Relaxed structures: Sr2AlTaO6

In Sr2AlTaO6, one Ta atom in 4 was replaced by Nb, Ru or Sn. All runs used one cell of 40 atoms, in which the atoms and the lattice relaxed.

Sr2AlTaO6 (Fm-3m), relaxed in HISS:
{"group": "Fm-3m", "cell": {"a": 7.75}, "sites": [["Al", "4a", 0, 0, 0], ["O", "24e", 0, 0, 0.2462], ["Sr", "8c", 0.25, 0.25, 0.25], ["Ta", "4b", 0, 0, 0.5]]}

Nb substituting for Ta in Sr2AlTaO6 (Fm-3m), 1 in 4, relaxed in PBEsol:
{"group": "Pm-3m", "cell": {"a": 7.768}, "sites": [["Al", "1a", 0, 0, 0], ["Al", "3c", 0, 0.5, 0.5], ["Nb", "1b", 0.5, 0.5, 0.5], ["O", "6e", 0, 0, 0.2456], ["O", "6f", 0.2456, 0.5, 0.5], ["O", "12h", 0, 0.2545, 0.5], ["Sr", "8g", 0.2503, 0.2503, 0.2503], ["Ta", "3d", 0, 0, 0.5]]}

Nb substituting for Ta in Sr2AlTaO6 (Fm-3m), 1 in 4, relaxed in r2SCAN:
{"group": "Pm-3m", "cell": {"a": 7.787}, "sites": [["Al", "1a", 0, 0, 0], ["Al", "3c", 0, 0.5, 0.5], ["Nb", "1b", 0.5, 0.5, 0.5], ["O", "6e", 0, 0, 0.2457], ["O", "6f", 0.2455, 0.5, 0.5], ["O", "12h", 0, 0.2543, 0.5], ["Sr", "8g", 0.2502, 0.2502, 0.2502], ["Ta", "3d", 0, 0, 0.5]]}

Nb substituting for Ta in Sr2AlTaO6 (Fm-3m), 1 in 4, relaxed in HSE06:
{"group": "Pm-3m", "cell": {"a": 7.777}, "sites": [["Al", "1a", 0, 0, 0], ["Al", "3c", 0, 0.5, 0.5], ["Nb", "1b", 0.5, 0.5, 0.5], ["O", "6e", 0, 0, 0.2461], ["O", "6f", 0.2465, 0.5, 0.5], ["O", "12h", 0, 0.254, 0.5], ["Sr", "8g", 0.2503, 0.2503, 0.2503], ["Ta", "3d", 0, 0, 0.5]]}

Nb substituting for Ta in Sr2AlTaO6 (Fm-3m), 1 in 4, relaxed in HISS:
{"group": "Pm-3m", "cell": {"a": 7.748}, "sites": [["Al", "1a", 0, 0, 0], ["Al", "3c", 0, 0.5, 0.5], ["Nb", "1b", 0.5, 0.5, 0.5], ["O", "6e", 0, 0, 0.2462], ["O", "6f", 0.2466, 0.5, 0.5], ["O", "12h", 0, 0.2539, 0.5], ["Sr", "8g", 0.2503, 0.2503, 0.2503], ["Ta", "3d", 0, 0, 0.5]]}

Ru substituting for Ta in Sr2AlTaO6 (Fm-3m), 1 in 4, spin-polarized, relaxed in PBEsol:
{"group": "Pm-3m", "cell": {"a": 7.746}, "sites": [["Al", "1a", 0, 0, 0], ["Al", "3c", 0, 0.5, 0.5], ["O", "6e", 0, 0, 0.246], ["O", "6f", 0.249, 0.5, 0.5], ["O", "12h", 0, 0.2555, 0.5], ["Ru", "1b", 0.5, 0.5, 0.5], ["Sr", "8g", 0.2527, 0.2527, 0.2527], ["Ta", "3d", 0, 0, 0.5]]}

Ru substituting for Ta in Sr2AlTaO6 (Fm-3m), 1 in 4, spin-polarized, relaxed in r2SCAN:
{"group": "Pm-3m", "cell": {"a": 7.766}, "sites": [["Al", "1a", 0, 0, 0], ["Al", "3c", 0, 0.5, 0.5], ["O", "6e", 0, 0, 0.2461], ["O", "6f", 0.2488, 0.5, 0.5], ["O", "12h", 0, 0.2554, 0.5], ["Ru", "1b", 0.5, 0.5, 0.5], ["Sr", "8g", 0.2525, 0.2525, 0.2525], ["Ta", "3d", 0, 0, 0.5]]}

Ru substituting for Ta in Sr2AlTaO6 (Fm-3m), 1 in 4, spin-polarized, relaxed in HSE06:
{"group": "Pm-3m", "cell": {"a": 7.755}, "sites": [["Al", "1a", 0, 0, 0], ["Al", "3c", 0, 0.5, 0.5], ["O", "6e", 0, 0, 0.2465], ["O", "6f", 0.2503, 0.5, 0.5], ["O", "12h", 0, 0.2551, 0.5], ["Ru", "1b", 0.5, 0.5, 0.5], ["Sr", "8g", 0.2527, 0.2527, 0.2527], ["Ta", "3d", 0, 0, 0.5]]}

Ru substituting for Ta in Sr2AlTaO6 (Fm-3m), 1 in 4, spin-polarized, relaxed in HISS:
{"group": "Pm-3m", "cell": {"a": 7.725}, "sites": [["Al", "1a", 0, 0, 0], ["Al", "3c", 0, 0.5, 0.5], ["O", "6e", 0, 0, 0.2466], ["O", "6f", 0.2509, 0.5, 0.5], ["O", "12h", 0, 0.255, 0.5], ["Ru", "1b", 0.5, 0.5, 0.5], ["Sr", "8g", 0.2526, 0.2526, 0.2526], ["Ta", "3d", 0, 0, 0.5]]}

Sn substituting for Ta in Sr2AlTaO6 (Fm-3m), 1 in 4, spin-polarized, relaxed in PBEsol:
40
Lattice="-0.0011 -0.0003 -7.7881 0.0005 -7.7874 -0.0003 -7.7908 0.0005 -0.0011" pbc="T T T"
O -1.917 -7.753 -7.782
O -5.818 -3.86 -7.781
O -7.761 -5.872 -7.741
O -3.867 -1.973 -7.731
O -3.885 -3.96 -5.929
O -7.784 -0.05 -5.879
O -3.908 -7.724 -5.817
Sr -5.828 -5.819 -5.828
Sr -1.969 -5.821 -5.826
O -0.014 -3.841 -5.817
Sr -5.829 -1.964 -5.827
Sr -1.97 -1.964 -5.826
O -3.941 -1.861 -3.967
Al -3.898 -7.785 -3.898
Ta -0.002 -7.785 -3.898
O -5.818 -7.747 -3.889
O -0.041 -5.811 -3.948
O -5.93 -3.934 -3.912
Sn -3.898 -3.891 -3.898
Al -0.003 -3.892 -3.898
O -1.867 -3.849 -3.885
O -1.979 -0.036 -3.908
O -3.855 -5.922 -3.83
O -7.755 -1.972 -3.848
Sr -5.826 -5.819 -1.971
Sr -1.967 -5.819 -1.97
O -7.782 -3.942 -1.98
Sr -5.828 -1.962 -1.97
Sr -1.968 -1.964 -1.968
O -3.889 -0.059 -1.979
O -0.012 -7.733 -1.917
O -3.911 -3.823 -1.867
O -3.929 -5.81 -0.065
O -0.035 -1.911 -0.056
Ta -3.897 -7.785 -0.004
Al -0.002 -7.785 -0.004
Al -3.898 -3.891 -0.004
O -1.978 -3.923 -0.016
Ta -0.002 -3.892 -0.004
O -5.879 -0.03 -0.014
